Relaxed structures: Zr2TaNbO8F2

Biaxial strain was applied to Zr2TaNbO8F2 in the (001) plane. Positive strain is tensile. Indices refer to the conventional cell of the ordered crystal (P2). The atoms and the rest of the lattice relaxed, so that the only stress is the imposed one.

Zr2TaNbO8F2 (P2), relaxed in r2SCAN+D3(BJ)-ATM (our DFT code):
{"group": "P2", "cell": {"a": 6.211, "b": 4.116, "c": 7.241, "beta": 90.03}, "sites": [["F", "2e", 0.4343, 0.4993, 0.7493], ["Nb", "1b", 0, 0.0927, 0.5], ["O", "1a", 0, 0.4786, 0], ["O", "1b", 0, 0.5204, 0.5], ["O", "2e", 0.1103, 0.9992, 0.7501], ["O", "2e", 0.3097, 0.0142, 0.4447], ["O", "2e", 0.3097, 0.9851, 0.0559], ["Ta", "1a", 0, 0.9141, 0], ["Zr", "2e", 0.4552, 0.9993, 0.7498]]}

Zr2TaNbO8F2 (P2), relaxed in OFR2 (VASP):
{"group": "P2", "cell": {"a": 6.205, "b": 4.109, "c": 7.243, "beta": 90.06}, "sites": [["F", "2e", 0.4332, 0.4994, 0.7492], ["Nb", "1b", 0, 0.0929, 0.5], ["O", "1a", 0, 0.4746, 0], ["O", "1b", 0, 0.5234, 0.5], ["O", "2e", 0.1105, 0.9989, 0.7496], ["O", "2e", 0.3098, 0.0145, 0.4445], ["O", "2e", 0.3105, 0.9851, 0.0559], ["Ta", "1a", 0, 0.9144, 0], ["Zr", "2e", 0.4544, 0.9994, 0.7496]]}

Zr2TaNbO8F2 (P2), +0.75% biaxial strain in the (001) plane, relaxed in HSE06 (our DFT code):
{"group": "P2", "cell": {"a": 6.245, "b": 4.153, "c": 7.206, "beta": 90.06}, "sites": [["F", "2e", 0.4393, 0.4997, 0.7492], ["Nb", "1b", 0, 0.093, 0.5], ["O", "1a", 0, 0.4849, 0], ["O", "1b", 0, 0.5119, 0.5], ["O", "2e", 0.1117, 0.999, 0.7497], ["O", "2e", 0.3091, 0.0149, 0.445], ["O", "2e", 0.3094, 0.9851, 0.0555], ["Ta", "1a", 0, 0.9135, 0], ["Zr", "2e", 0.4562, 0.9997, 0.7496]]}

Zr2TaNbO8F2 (P2), +0.75% biaxial strain in the (001) plane, relaxed in PBEsol (our DFT code):
{"group": "P2", "cell": {"a": 6.244, "b": 4.138, "c": 7.199, "beta": 90.07}, "sites": [["F", "2e", 0.4364, 0.4995, 0.7493], ["Nb", "1b", 0, 0.0938, 0.5], ["O", "1a", 0, 0.4786, 0], ["O", "1b", 0, 0.5198, 0.5], ["O", "2e", 0.111, 0.999, 0.7498], ["O", "2e", 0.3096, 0.016, 0.4449], ["O", "2e", 0.3098, 0.9836, 0.0558], ["Ta", "1a", 0, 0.9125, 0], ["Zr", "2e", 0.454, 0.9995, 0.7496]]}

Zr2TaNbO8F2 (P2), +0.75% biaxial strain in the (001) plane, relaxed in r2SCAN (our DFT code):
{"group": "P2", "cell": {"a": 6.264, "b": 4.156, "c": 7.214, "beta": 90.02}, "sites": [["F", "2e", 0.4363, 0.4995, 0.7496], ["Nb", "1b", 0, 0.0944, 0.5], ["O", "1a", 0, 0.4815, 0], ["O", "1b", 0, 0.5173, 0.5], ["O", "2e", 0.1108, 0.9991, 0.75], ["O", "2e", 0.3092, 0.9838, 0.0556], ["O", "2e", 0.3094, 0.0156, 0.4448], ["Ta", "1a", 0, 0.9117, 0], ["Zr", "2e", 0.4553, 0.9994, 0.7499]]}

Zr2TaNbO8F2 (P2), +0.75% biaxial strain in the (001) plane, relaxed in r2SCAN+D3(BJ)-ATM (our DFT code):
{"group": "P2", "cell": {"a": 6.258, "b": 4.147, "c": 7.2, "beta": 90.02}, "sites": [["F", "2e", 0.4358, 0.4995, 0.7495], ["Nb", "1b", 0, 0.0953, 0.5], ["O", "1a", 0, 0.4799, 0], ["O", "1b", 0, 0.5191, 0.5], ["O", "2e", 0.1106, 0.999, 0.75], ["O", "2e", 0.3092, 0.9834, 0.0554], ["O", "2e", 0.3094, 0.0161, 0.4449], ["Ta", "1a", 0, 0.911, 0], ["Zr", "2e", 0.4549, 0.9994, 0.7499]]}

Zr2TaNbO8F2 (P2), +1.5% biaxial strain in the (001) plane, relaxed in HSE06 (our DFT code):
{"group": "P2", "cell": {"a": 6.292, "b": 4.184, "c": 7.168, "beta": 90.06}, "sites": [["F", "2e", 0.4399, 0.4998, 0.7492], ["Nb", "1b", 0, 0.0952, 0.5], ["O", "1a", 0, 0.4865, 0], ["O", "1b", 0, 0.5101, 0.5], ["O", "2e", 0.1117, 0.9989, 0.7496], ["O", "2e", 0.309, 0.0166, 0.4453], ["O", "2e", 0.3091, 0.9836, 0.0551], ["Ta", "1a", 0, 0.9109, 0], ["Zr", "2e", 0.456, 0.9998, 0.7496]]}

Zr2TaNbO8F2 (P2), +1.5% biaxial strain in the (001) plane, relaxed in PBEsol (our DFT code):
{"group": "P2", "cell": {"a": 6.291, "b": 4.169, "c": 7.159, "beta": 90.07}, "sites": [["F", "2e", 0.4375, 0.4996, 0.7495], ["Nb", "1b", 0, 0.0961, 0.5], ["O", "1a", 0, 0.48, 0], ["O", "1b", 0, 0.5182, 0.5], ["O", "2e", 0.1114, 0.9989, 0.7498], ["O", "2e", 0.3094, 0.982, 0.0555], ["O", "2e", 0.3094, 0.0178, 0.4453], ["Ta", "1a", 0, 0.9097, 0], ["Zr", "2e", 0.4537, 0.9996, 0.7496]]}

Zr2TaNbO8F2 (P2), +1.5% biaxial strain in the (001) plane, relaxed in r2SCAN (our DFT code):
{"group": "P2", "cell": {"a": 6.31, "b": 4.187, "c": 7.176, "beta": 90.06}, "sites": [["F", "2e", 0.4372, 0.4995, 0.7496], ["Nb", "1b", 0, 0.0968, 0.5], ["O", "1a", 0, 0.483, 0], ["O", "1b", 0, 0.5158, 0.5], ["O", "2e", 0.1109, 0.9991, 0.75], ["O", "2e", 0.3088, 0.9822, 0.0556], ["O", "2e", 0.3092, 0.0174, 0.4455], ["Ta", "1a", 0, 0.9091, 0], ["Zr", "2e", 0.4551, 0.9995, 0.7496]]}

Zr2TaNbO8F2 (P2), +1.5% biaxial strain in the (001) plane, relaxed in r2SCAN+D3(BJ)-ATM (our DFT code):
{"group": "P2", "cell": {"a": 6.304, "b": 4.178, "c": 7.162, "beta": 90.04}, "sites": [["F", "2e", 0.4367, 0.4996, 0.7495], ["Nb", "1b", 0, 0.0976, 0.5], ["O", "1a", 0, 0.4813, 0], ["O", "1b", 0, 0.5175, 0.5], ["O", "2e", 0.1107, 0.999, 0.75], ["O", "2e", 0.3089, 0.9816, 0.0552], ["O", "2e", 0.3093, 0.018, 0.4454], ["Ta", "1a", 0, 0.9083, 0], ["Zr", "2e", 0.4547, 0.9995, 0.7498]]}

Zr2TaNbO8F2 (P2), +2.25% biaxial strain in the (001) plane, relaxed in HSE06 (our DFT code):
{"group": "P2", "cell": {"a": 6.338, "b": 4.215, "c": 7.131, "beta": 90.09}, "sites": [["F", "2e", 0.4405, 0.4999, 0.7493], ["Nb", "1b", 0, 0.0973, 0.5], ["O", "1a", 0, 0.4882, 0], ["O", "1b", 0, 0.5084, 0.5], ["O", "2e", 0.1116, 0.9988, 0.7495], ["O", "2e", 0.3088, 0.982, 0.0549], ["O", "2e", 0.309, 0.0182, 0.4459], ["Ta", "1a", 0, 0.9084, 0], ["Zr", "2e", 0.4559, 0.9999, 0.7494]]}

Zr2TaNbO8F2 (P2), +2.25% biaxial strain in the (001) plane, relaxed in PBEsol (our DFT code):
{"group": "P2", "cell": {"a": 6.337, "b": 4.2, "c": 7.121, "beta": 90.08}, "sites": [["F", "2e", 0.4381, 0.4997, 0.7495], ["Nb", "1b", 0, 0.0983, 0.5], ["O", "1a", 0, 0.4816, 0], ["O", "1b", 0, 0.5164, 0.5], ["O", "2e", 0.1115, 0.9988, 0.7497], ["O", "2e", 0.309, 0.9804, 0.0552], ["O", "2e", 0.3093, 0.0196, 0.4456], ["Ta", "1a", 0, 0.9072, 0], ["Zr", "2e", 0.4535, 0.9997, 0.7495]]}

Zr2TaNbO8F2 (P2), +2.25% biaxial strain in the (001) plane, relaxed in r2SCAN (our DFT code):
{"group": "P2", "cell": {"a": 6.357, "b": 4.218, "c": 7.138, "beta": 90.03}, "sites": [["F", "2e", 0.4379, 0.4996, 0.7497], ["Nb", "1b", 0, 0.099, 0.5], ["O", "1a", 0, 0.4846, 0], ["O", "1b", 0, 0.5141, 0.5], ["O", "2e", 0.1108, 0.999, 0.7499], ["O", "2e", 0.3085, 0.9806, 0.055], ["O", "2e", 0.3091, 0.0191, 0.4456], ["Ta", "1a", 0, 0.9066, 0], ["Zr", "2e", 0.4548, 0.9996, 0.7498]]}

Zr2TaNbO8F2 (P2), +2.25% biaxial strain in the (001) plane, relaxed in r2SCAN+D3(BJ)-ATM (our DFT code):
{"group": "P2", "cell": {"a": 6.351, "b": 4.209, "c": 7.125, "beta": 90.05}, "sites": [["F", "2e", 0.4375, 0.4996, 0.7496], ["Nb", "1b", 0, 0.0998, 0.5], ["O", "1a", 0, 0.4829, 0], ["O", "1b", 0, 0.5158, 0.5], ["O", "2e", 0.1107, 0.9989, 0.7499], ["O", "2e", 0.3086, 0.9801, 0.055], ["O", "2e", 0.3092, 0.0196, 0.4458], ["Ta", "1a", 0, 0.9058, 0], ["Zr", "2e", 0.4545, 0.9996, 0.7497]]}

Zr2TaNbO8F2 (P2), +2.25% biaxial strain in the (001) plane, relaxed in OFR2 (VASP):
{"group": "P2", "cell": {"a": 6.344, "b": 4.202, "c": 7.123, "beta": 90.09}, "sites": [["F", "2e", 0.4369, 0.4998, 0.7495], ["Nb", "1b", 0, 0.1001, 0.5], ["O", "1a", 0, 0.4787, 0], ["O", "1b", 0, 0.5189, 0.5], ["O", "2e", 0.1114, 0.9986, 0.7495], ["O", "2e", 0.3091, 0.98, 0.055], ["O", "2e", 0.3092, 0.0201, 0.4455], ["Ta", "1a", 0, 0.9059, 0], ["Zr", "2e", 0.4536, 0.9997, 0.7495]]}

Zr2TaNbO8F2 (P2), +2.25% biaxial strain in the (001) plane, other dimensions held, relaxed in HSE06 (our DFT code):
{"group": "P2", "cell": {"a": 6.338, "b": 4.215, "c": 7.247, "beta": 90.06}, "sites": [["F", "2e", 0.4422, 0.4999, 0.7492], ["Nb", "1b", 0, 0.089, 0.5], ["O", "1a", 0, 0.496, 0], ["O", "1b", 0, 0.5002, 0.5], ["O", "2e", 0.1129, 0.9993, 0.7498], ["O", "2e", 0.3085, 0.9864, 0.0567], ["O", "2e", 0.3086, 0.0137, 0.4444], ["Ta", "1a", 0, 0.9166, 0], ["Zr", "2e", 0.459, 0.9998, 0.7495]]}

Zr2TaNbO8F2 (P2), +2.25% biaxial strain in the (001) plane, other dimensions held, relaxed in PBEsol (our DFT code):
{"group": "P2", "cell": {"a": 6.337, "b": 4.2, "c": 7.24, "beta": 90.06}, "sites": [["F", "2e", 0.4397, 0.4997, 0.7494], ["Nb", "1b", 0, 0.0893, 0.5], ["O", "1a", 0, 0.49, 0], ["O", "1b", 0, 0.5078, 0.5], ["O", "2e", 0.1126, 0.9992, 0.75], ["O", "2e", 0.3088, 0.9851, 0.0567], ["O", "2e", 0.309, 0.0147, 0.4442], ["Ta", "1a", 0, 0.9161, 0], ["Zr", "2e", 0.4564, 0.9997, 0.7496]]}

Zr2TaNbO8F2 (P2), +2.25% biaxial strain in the (001) plane, other dimensions held, relaxed in r2SCAN (our DFT code):
{"group": "P2", "cell": {"a": 6.357, "b": 4.218, "c": 7.255, "beta": 90.03}, "sites": [["F", "2e", 0.4395, 0.4996, 0.7496], ["Nb", "1b", 0, 0.0905, 0.5], ["O", "1a", 0, 0.4925, 0], ["O", "1b", 0, 0.5059, 0.5], ["O", "2e", 0.1119, 0.9994, 0.7502], ["O", "2e", 0.3083, 0.9851, 0.0566], ["O", "2e", 0.3089, 0.0145, 0.4443], ["Ta", "1a", 0, 0.9149, 0], ["Zr", "2e", 0.4578, 0.9996, 0.7498]]}

Zr2TaNbO8F2 (P2), +2.25% biaxial strain in the (001) plane, other dimensions held, relaxed in r2SCAN+D3(BJ)-ATM (our DFT code):
{"group": "P2", "cell": {"a": 6.351, "b": 4.209, "c": 7.241, "beta": 90.02}, "sites": [["F", "2e", 0.439, 0.4996, 0.7495], ["Nb", "1b", 0, 0.0913, 0.5], ["O", "1a", 0, 0.4908, 0], ["O", "1b", 0, 0.5075, 0.5], ["O", "2e", 0.1118, 0.9993, 0.7502], ["O", "2e", 0.3084, 0.9847, 0.0564], ["O", "2e", 0.3089, 0.0149, 0.4445], ["Ta", "1a", 0, 0.9142, 0], ["Zr", "2e", 0.4573, 0.9996, 0.7498]]}
